Relaxed crystal structures

ThOsSe (F-43m), relaxed in r2SCAN:
{"group": "F-43m", "cell": {"a": 6.544}, "sites": [["Th", "4a", 0, 0, 0], ["Se", "4b", 0.5, 0.5, 0.5], ["Os", "4c", 0.25, 0.25, 0.25]]}

OsTeSe (Pmn21), relaxed in r2SCAN:
{"group": "Pmn2_1", "cell": {"a": 3.95, "b": 5.101, "c": 6.222}, "sites": [["Os", "2a", 0, 0.2398, 0], ["Te", "2a", 0, 0.4694, 0.3711], ["Se", "2a", 0, 0.0343, 0.6313]]}

OsTeSe (Pca21), relaxed in r2SCAN:
{"group": "Pca2_1", "cell": {"a": 6.219, "b": 6.21, "c": 6.225}, "sites": [["Os", "4a", 0.9952, 0.2574, 0], ["Te", "4a", 0.6239, 0.8706, 0.623], ["Se", "4a", 0.3764, 0.6231, 0.3754]]}
